Relaxed structures from a DFT study of V on Si's site at the Lomer edge dislocation in Si (Fd-3m)

They can include metastable forms and reference structures, such as a clean host or a free molecule. Learned potentials proposed many of the starting structures, and made any amorphous part.

The defect in the dipole's cell (Si559V, charge -1, net moment 2 μB), relaxed in r2SCAN:
560
Lattice="19.118 -19.3038 -1.9265 19.1181 19.3038 1.9234 0 0 15.3992" pbc="T T T"
Si 19.203 -17.247 -0.001
Si 21.218 -15.866 -0.001
Si 17.399 -15.832 0.004
Si 15.892 -11.682 -0.001
Si 19.63 -11.738 -0.001
Si 23.469 -11.733 -0.002
Si 12.126 -11.558 -0.001
Si 25.446 -10.369 -0.002
Si 10.194 -10.294 -0.001
Si 14.049 -10.295 -0.001
Si 17.781 -10.321 -0.001
Si 21.552 -10.344 -0.002
Si 8.274 -6.474 0
Si 12.114 -6.474 -0.001
Si 15.824 -6.311 -0.001
Si 19.527 -6.195 -0.001
Si 23.396 -6.162 -0.002
Si 27.345 -6.048 0.01
Si 31.28 -6.049 0.011
Si 10.194 -5.239 -0.001
Si 6.492 -5.024 0
Si 13.897 -5.024 -0.001
Si 17.574 -4.816 -0.002
Si 21.389 -4.806 -0.003
Si 25.284 -4.733 -0.01
Si 33.34 -4.734 -0.011
Si 29.312 -4.626 0.002
Si 9.004 -1.245 -0.001
Si 11.385 -1.246 0
Si 5.415 -0.765 0
Si 14.972 -0.764 -0.001
Si 1.548 -0.707 0.001
Si 18.84 -0.707 0
Si 22.708 -0.662 -0.002
Si 35.916 -0.661 -0.003
Si 26.601 -0.523 -0.01
Si 32.023 -0.523 -0.01
Si 18.849 -18.593 1.923
Si 17.584 -14.48 1.927
Si 21.396 -14.496 1.924
Si 19.534 -13.103 1.925
Si 23.396 -13.135 1.924
Si 15.824 -12.995 1.924
Si 10.194 -9.013 1.924
Si 14.049 -9.011 1.924
Si 17.781 -8.985 1.924
Si 21.551 -8.953 1.923
Si 25.443 -8.942 1.929
Si 29.312 -8.923 1.922
Si 8.263 -7.748 1.925
Si 12.125 -7.748 1.924
Si 15.892 -7.624 1.924
Si 19.624 -7.563 1.924
Si 23.467 -7.568 1.922
Si 27.361 -7.492 1.925
Si 10.194 -3.993 1.924
Si 6.584 -3.722 1.925
Si 13.805 -3.723 1.924
Si 17.387 -3.459 1.923
Si 21.213 -3.434 1.922
Si 25.161 -3.339 1.918
Si 33.464 -3.34 1.917
Si 29.312 -3.112 1.898
Si 8.506 -2.478 1.924
Si 11.883 -2.479 1.925
Si 4.988 -2.099 1.925
Si 15.4 -2.098 1.923
Si 19.195 -2.052 1.923
Si 23.053 -2.018 1.921
Si 35.571 -2.018 1.92
Si 27.048 -1.884 1.906
Si 31.576 -1.884 1.906
Si 7.941 1.896 1.925
Si 12.447 1.896 1.925
Si 3.941 2.023 1.925
Si 16.447 2.023 1.925
Si 20.304 2.057 1.924
Si 24.086 2.113 1.932
Si 34.538 2.113 1.931
Si 27.625 2.473 1.915
Si 30.998 2.472 1.915
Si 10.194 3.112 1.925
Si 6.046 3.344 1.925
Si 14.342 3.344 1.925
Si 18.288 3.438 1.924
Si 22.107 3.472 1.929
Si 25.702 3.719 1.922
Si 32.921 3.718 1.922
Si 29.312 3.99 1.922
Si 8.258 7.486 1.925
Si 12.131 7.485 1.925
Si 16.037 7.57 1.925
Si 19.877 7.566 1.924
Si 23.613 7.622 1.923
Si 27.38 7.745 1.923
Si 10.194 8.93 1.924
Si 14.06 8.934 1.925
Si 17.954 8.959 1.924
Si 21.725 8.984 1.923
Si 25.457 9.009 1.923
Si 23.683 12.993 1.923
Si 16.11 13.141 1.924
Si 19.979 13.109 1.925
Si 18.117 14.498 1.923
Si 21.931 14.487 1.923
Si 19.198 -17.25 3.848
Si 21.214 -15.868 3.847
Si 17.39 -15.84 3.848
Si 15.891 -11.682 3.849
Si 19.631 -11.736 3.849
Si 12.125 -11.558 3.849
Si 10.194 -10.293 3.849
Si 14.048 -10.295 3.849
Si 17.781 -10.321 3.849
Si 21.552 -10.343 3.848
Si 8.274 -6.473 3.85
Si 12.115 -6.473 3.849
Si 15.826 -6.311 3.849
Si 19.53 -6.194 3.848
Si 23.397 -6.164 3.847
Si 27.351 -6.03 3.842
Si 31.273 -6.03 3.842
Si 10.194 -5.239 3.849
Si 6.491 -5.024 3.85
Si 13.898 -5.024 3.849
Si 17.577 -4.816 3.848
Si 21.393 -4.805 3.847
Si 25.287 -4.734 3.845
Si 33.337 -4.735 3.844
Si 29.312 -4.556 3.839
Si 9.004 -1.245 3.849
Si 11.386 -1.246 3.849
Si 5.412 -0.765 3.85
Si 14.976 -0.765 3.849
Si 1.541 -0.709 3.85
Si 18.847 -0.709 3.849
Si 22.721 -0.666 3.847
Si 35.903 -0.666 3.846
Si 26.661 -0.546 3.841
Si 31.963 -0.546 3.841
Si 7.546 0.545 3.849
Si 12.841 0.545 3.849
Si 3.605 0.668 3.85
Si 16.783 0.669 3.848
Si 20.657 0.711 3.848
Si 24.527 0.77 3.848
Si 34.098 0.77 3.847
Si 28.119 1.244 3.844
Si 30.503 1.243 3.845
Si 10.194 4.574 3.85
Si 6.171 4.742 3.85
Si 14.217 4.741 3.85
Si 18.111 4.809 3.849
Si 25.61 5.021 3.847
Si 33.014 5.021 3.846
Si 29.312 5.236 3.847
Si 8.232 6.038 3.85
Si 12.156 6.037 3.85
Si 16.11 6.168 3.85
Si 23.682 6.31 3.848
Si 27.392 6.471 3.848
Si 31.232 6.471 3.848
Si 17.955 10.35 3.849
Si 21.725 10.32 3.849
Si 25.457 10.293 3.848
Si 16.039 11.736 3.848
Si 19.881 11.741 3.849
Si 23.615 11.681 3.848
Si 22.119 15.844 3.849
Si 18.293 15.87 3.848
Si 20.311 17.252 3.848
Si 23.467 -11.735 3.85
Si 25.444 -10.372 3.852
Si 21.922 4.824 3.853
Si 19.972 6.201 3.851
Si 14.064 10.361 3.856
Si 12.145 11.81 3.852
Si 18.849 -18.593 5.773
Si 17.583 -14.481 5.77
Si 21.394 -14.498 5.772
Si 19.533 -13.104 5.771
Si 23.393 -13.14 5.772
Si 15.823 -12.995 5.774
Si 10.194 -9.013 5.774
Si 14.049 -9.011 5.774
Si 17.782 -8.984 5.774
Si 21.553 -8.953 5.773
Si 25.45 -8.93 5.773
Si 29.312 -8.921 5.772
Si 8.262 -7.748 5.774
Si 12.125 -7.748 5.774
Si 15.893 -7.624 5.774
Si 19.626 -7.562 5.773
Si 23.469 -7.565 5.773
Si 27.377 -7.473 5.773
Si 10.194 -3.993 5.774
Si 6.584 -3.722 5.774
Si 13.805 -3.723 5.774
Si 17.389 -3.46 5.773
Si 21.215 -3.435 5.773
Si 25.163 -3.34 5.773
Si 33.461 -3.34 5.772
Si 29.312 -3.109 5.772
Si 8.506 -2.478 5.774
Si 11.883 -2.479 5.774
Si 4.987 -2.099 5.775
Si 15.401 -2.098 5.773
Si 19.197 -2.053 5.773
Si 23.056 -2.019 5.773
Si 35.568 -2.018 5.772
Si 27.056 -1.889 5.773
Si 31.568 -1.889 5.772
Si 7.94 1.895 5.774
Si 12.448 1.895 5.774
Si 3.939 2.022 5.774
Si 16.45 2.022 5.774
Si 20.308 2.054 5.773
Si 24.102 2.1 5.774
Si 34.522 2.101 5.772
Si 27.624 2.475 5.772
Si 30.999 2.474 5.773
Si 10.194 3.111 5.774
Si 6.044 3.343 5.774
Si 14.343 3.342 5.774
Si 18.292 3.436 5.773
Si 22.116 3.463 5.774
Si 25.702 3.721 5.773
Si 32.921 3.72 5.772
Si 29.312 3.991 5.773
Si 8.258 7.486 5.775
Si 12.13 7.485 5.775
Si 16.039 7.567 5.777
Si 19.876 7.568 5.774
Si 23.614 7.622 5.773
Si 27.381 7.746 5.773
Si 10.194 8.931 5.774
Si 14.062 8.931 5.778
Si 17.954 8.96 5.774
Si 21.725 8.984 5.773
Si 25.457 9.009 5.773
Si 23.681 12.994 5.773
Si 16.109 13.139 5.773
Si 19.976 13.11 5.773
Si 18.112 14.499 5.773
Si 21.929 14.487 5.773
Si 19.202 -17.248 7.698
Si 21.217 -15.867 7.697
Si 17.399 -15.833 7.693
Si 15.892 -11.683 7.699
Si 19.629 -11.739 7.697
Si 23.467 -11.736 7.694
Si 12.125 -11.559 7.699
Si 25.444 -10.373 7.693
Si 10.194 -10.294 7.699
Si 14.049 -10.295 7.698
Si 17.781 -10.321 7.698
Si 21.551 -10.345 7.697
Si 8.274 -6.473 7.699
Si 12.115 -6.473 7.699
Si 15.826 -6.311 7.699
Si 19.53 -6.194 7.698
Si 23.397 -6.164 7.699
Si 27.351 -6.03 7.703
Si 31.273 -6.03 7.703
Si 10.194 -5.239 7.699
Si 6.491 -5.024 7.699
Si 13.898 -5.024 7.699
Si 17.577 -4.816 7.698
Si 21.394 -4.805 7.699
Si 25.288 -4.735 7.701
Si 33.337 -4.735 7.7
Si 29.312 -4.556 7.705
Si 9.004 -1.245 7.699
Si 11.386 -1.246 7.699
Si 5.412 -0.765 7.699
Si 14.976 -0.765 7.698
Si 1.54 -0.709 7.7
Si 18.848 -0.709 7.699
Si 22.721 -0.666 7.699
Si 35.903 -0.666 7.697
Si 26.662 -0.546 7.705
Si 31.963 -0.546 7.704
Si 7.546 0.544 7.699
Si 12.841 0.545 7.699
Si 3.605 0.668 7.699
Si 16.783 0.668 7.698
Si 20.657 0.712 7.698
Si 24.527 0.77 7.699
Si 34.098 0.77 7.697
Si 28.119 1.244 7.7
Si 30.503 1.243 7.701
Si 10.194 4.572 7.699
Si 6.17 4.741 7.699
Si 14.218 4.74 7.699
Si 18.113 4.805 7.698
Si 21.922 4.824 7.695
Si 25.61 5.021 7.699
Si 33.013 5.02 7.698
Si 29.312 5.235 7.698
Si 8.232 6.036 7.699
Si 12.156 6.036 7.699
Si 16.113 6.163 7.699
Si 19.973 6.2 7.696
Si 23.682 6.309 7.698
Si 27.392 6.471 7.698
Si 31.232 6.471 7.697
Si 21.724 10.32 7.698
Si 25.457 10.293 7.698
Si 14.056 10.373 7.699
Si 17.954 10.35 7.699
Si 16.037 11.738 7.699
Si 19.879 11.742 7.698
Si 23.614 11.681 7.698
Si 12.129 11.831 7.699
Si 22.117 15.844 7.698
Si 18.29 15.869 7.699
Si 20.308 17.251 7.698
Si 18.857 -18.591 9.623
Si 17.583 -14.482 9.622
Si 21.396 -14.496 9.622
Si 19.533 -13.105 9.623
Si 23.396 -13.136 9.622
Si 15.824 -12.996 9.624
Si 10.194 -9.014 9.624
Si 14.049 -9.011 9.623
Si 17.781 -8.985 9.623
Si 21.55 -8.954 9.622
Si 25.442 -8.943 9.615
Si 29.312 -8.923 9.622
Si 8.263 -7.749 9.624
Si 12.125 -7.749 9.623
Si 15.892 -7.624 9.623
Si 19.624 -7.563 9.623
Si 23.467 -7.568 9.623
Si 27.361 -7.493 9.619
Si 10.194 -3.993 9.624
Si 6.584 -3.722 9.624
Si 13.805 -3.723 9.623
Si 17.387 -3.459 9.623
Si 21.213 -3.434 9.624
Si 25.161 -3.339 9.628
Si 33.464 -3.34 9.628
Si 29.313 -3.112 9.646
Si 8.506 -2.478 9.623
Si 11.883 -2.479 9.624
Si 4.988 -2.099 9.625
Si 15.4 -2.098 9.623
Si 19.195 -2.052 9.624
Si 23.053 -2.018 9.625
Si 35.571 -2.018 9.624
Si 27.049 -1.884 9.639
Si 31.576 -1.884 9.639
Si 7.941 1.895 9.624
Si 12.448 1.895 9.623
Si 3.941 2.022 9.624
Si 16.448 2.022 9.623
Si 20.304 2.056 9.623
Si 24.086 2.113 9.615
Si 34.537 2.113 9.613
Si 27.625 2.473 9.63
Si 30.997 2.472 9.63
Si 10.194 3.111 9.624
Si 6.045 3.343 9.623
Si 14.342 3.343 9.623
Si 18.289 3.437 9.624
Si 22.107 3.471 9.618
Si 25.702 3.718 9.623
Si 32.921 3.718 9.623
Si 29.312 3.99 9.623
Si 8.258 7.485 9.623
Si 12.13 7.485 9.623
Si 16.039 7.567 9.62
Si 19.878 7.565 9.622
Si 23.614 7.622 9.623
Si 27.38 7.745 9.623
Si 10.194 8.931 9.624
Si 14.062 8.931 9.619
Si 17.955 8.958 9.623
Si 21.725 8.984 9.622
Si 25.457 9.009 9.622
Si 23.681 12.994 9.623
Si 16.109 13.139 9.625
Si 19.976 13.109 9.623
Si 18.112 14.499 9.624
Si 21.929 14.487 9.623
Si 19.203 -17.247 11.548
Si 21.218 -15.866 11.548
Si 17.396 -15.836 11.548
Si 15.892 -11.682 11.548
Si 19.63 -11.738 11.548
Si 23.469 -11.733 11.547
Si 12.126 -11.559 11.549
Si 25.446 -10.369 11.547
Si 10.194 -10.294 11.549
Si 14.049 -10.295 11.548
Si 17.781 -10.321 11.548
Si 21.551 -10.344 11.548
Si 8.274 -6.474 11.549
Si 12.114 -6.474 11.548
Si 15.824 -6.312 11.548
Si 19.527 -6.195 11.547
Si 23.396 -6.163 11.547
Si 27.345 -6.049 11.535
Si 31.279 -6.049 11.535
Si 10.194 -5.239 11.549
Si 6.492 -5.024 11.549
Si 13.897 -5.024 11.548
Si 17.574 -4.816 11.548
Si 21.389 -4.806 11.549
Si 29.312 -4.626 11.542
Si 9.004 -1.245 11.548
Si 11.385 -1.246 11.549
Si 5.415 -0.765 11.549
Si 14.973 -0.764 11.548
Si 1.548 -0.707 11.549
Si 18.84 -0.707 11.547
Si 22.708 -0.662 11.549
Si 35.916 -0.661 11.547
Si 7.548 0.545 11.549
Si 12.84 0.545 11.548
Si 3.609 0.669 11.549
Si 16.779 0.669 11.548
Si 20.649 0.712 11.548
Si 24.502 0.789 11.534
Si 34.122 0.789 11.533
Si 10.194 4.574 11.548
Si 6.171 4.742 11.548
Si 14.217 4.741 11.548
Si 18.11 4.808 11.548
Si 21.923 4.822 11.547
Si 25.609 5.02 11.548
Si 33.015 5.019 11.548
Si 29.312 5.236 11.548
Si 8.232 6.038 11.548
Si 12.156 6.037 11.548
Si 16.11 6.168 11.548
Si 19.973 6.199 11.548
Si 23.681 6.309 11.548
Si 27.391 6.47 11.547
Si 31.233 6.47 11.547
Si 17.955 10.349 11.548
Si 21.725 10.319 11.547
Si 25.457 10.293 11.547
Si 14.064 10.361 11.542
Si 16.039 11.735 11.549
Si 19.881 11.741 11.548
Si 23.614 11.68 11.547
Si 12.145 11.81 11.546
Si 22.119 15.844 11.548
Si 18.293 15.87 11.549
Si 20.311 17.252 11.548
Si 25.284 -4.734 11.556
Si 33.339 -4.734 11.556
Si 26.601 -0.523 11.556
Si 32.023 -0.523 11.555
Si 28.115 1.227 11.55
Si 30.508 1.226 11.551
Si 18.857 -18.591 13.473
Si 17.583 -14.482 13.474
Si 21.396 -14.495 13.473
Si 19.533 -13.104 13.473
Si 23.396 -13.135 13.472
Si 15.824 -12.995 13.473
Si 10.194 -9.014 13.474
Si 14.049 -9.011 13.473
Si 17.782 -8.985 13.473
Si 21.553 -8.952 13.472
Si 25.45 -8.934 13.472
Si 29.312 -8.923 13.472
Si 8.263 -7.748 13.474
Si 12.125 -7.748 13.473
Si 15.892 -7.624 13.473
Si 19.626 -7.562 13.473
Si 23.469 -7.566 13.472
Si 27.372 -7.482 13.472
Si 10.194 -3.994 13.474
Si 6.588 -3.723 13.474
Si 13.801 -3.724 13.473
Si 17.376 -3.46 13.473
Si 21.186 -3.435 13.473
Si 25.109 -3.32 13.472
Si 33.514 -3.32 13.472
V 29.312 -3.042 13.472
Si 8.508 -2.478 13.473
Si 11.881 -2.479 13.474
Si 4.995 -2.098 13.474
Si 15.393 -2.098 13.473
Si 19.179 -2.052 13.473
Si 23.018 -2.024 13.473
Si 35.606 -2.023 13.471
Si 26.963 -1.856 13.473
Si 31.661 -1.855 13.472
Si 7.941 1.896 13.474
Si 12.447 1.896 13.473
Si 3.942 2.023 13.474
Si 16.447 2.023 13.473
Si 20.303 2.057 13.473
Si 24.09 2.108 13.473
Si 34.534 2.108 13.472
Si 27.627 2.472 13.472
Si 30.996 2.471 13.473
Si 10.194 3.112 13.474
Si 6.046 3.344 13.474
Si 14.342 3.343 13.474
Si 18.288 3.438 13.473
Si 22.11 3.468 13.473
Si 25.703 3.717 13.473
Si 32.92 3.716 13.472
Si 29.312 3.991 13.472
Si 8.258 7.486 13.473
Si 12.13 7.485 13.473
Si 16.037 7.57 13.473
Si 19.877 7.566 13.473
Si 23.613 7.622 13.473
Si 27.38 7.745 13.473
Si 10.194 8.93 13.474
Si 14.06 8.934 13.473
Si 17.954 8.959 13.474
Si 21.724 8.984 13.473
Si 25.457 9.009 13.473
Si 23.683 12.993 13.472
Si 16.11 13.141 13.473
Si 19.978 13.109 13.472
Si 18.117 14.498 13.474
Si 21.931 14.487 13.473
Si 7.548 0.545 15.399
Si 12.839 0.546 15.399
Si 3.609 0.669 15.4
Si 16.779 0.67 15.399
Si 20.649 0.713 15.398
Si 24.502 0.79 15.412
Si 34.122 0.79 15.41
Si 28.115 1.227 15.393
Si 30.508 1.226 15.394
Si 10.194 4.574 15.399
Si 6.171 4.742 15.399
Si 14.217 4.741 15.399
Si 18.11 4.809 15.398
Si 21.923 4.822 15.399
Si 25.609 5.02 15.397
Si 33.015 5.02 15.396
Si 29.312 5.236 15.397
Si 8.232 6.038 15.399
Si 12.156 6.038 15.399
Si 16.11 6.168 15.399
Si 19.973 6.199 15.399
Si 23.681 6.309 15.397
Si 27.391 6.47 15.398
Si 31.233 6.47 15.397
Si 21.724 10.32 15.398
Si 25.457 10.293 15.398
Si 14.057 10.37 15.398
Si 17.954 10.35 15.399
Si 16.037 11.737 15.399
Si 19.88 11.742 15.398
Si 23.614 11.681 15.397
Si 12.134 11.821 15.399
Si 22.13 15.843 15.398
Si 18.32 15.869 15.398
Si 20.327 17.252 15.398
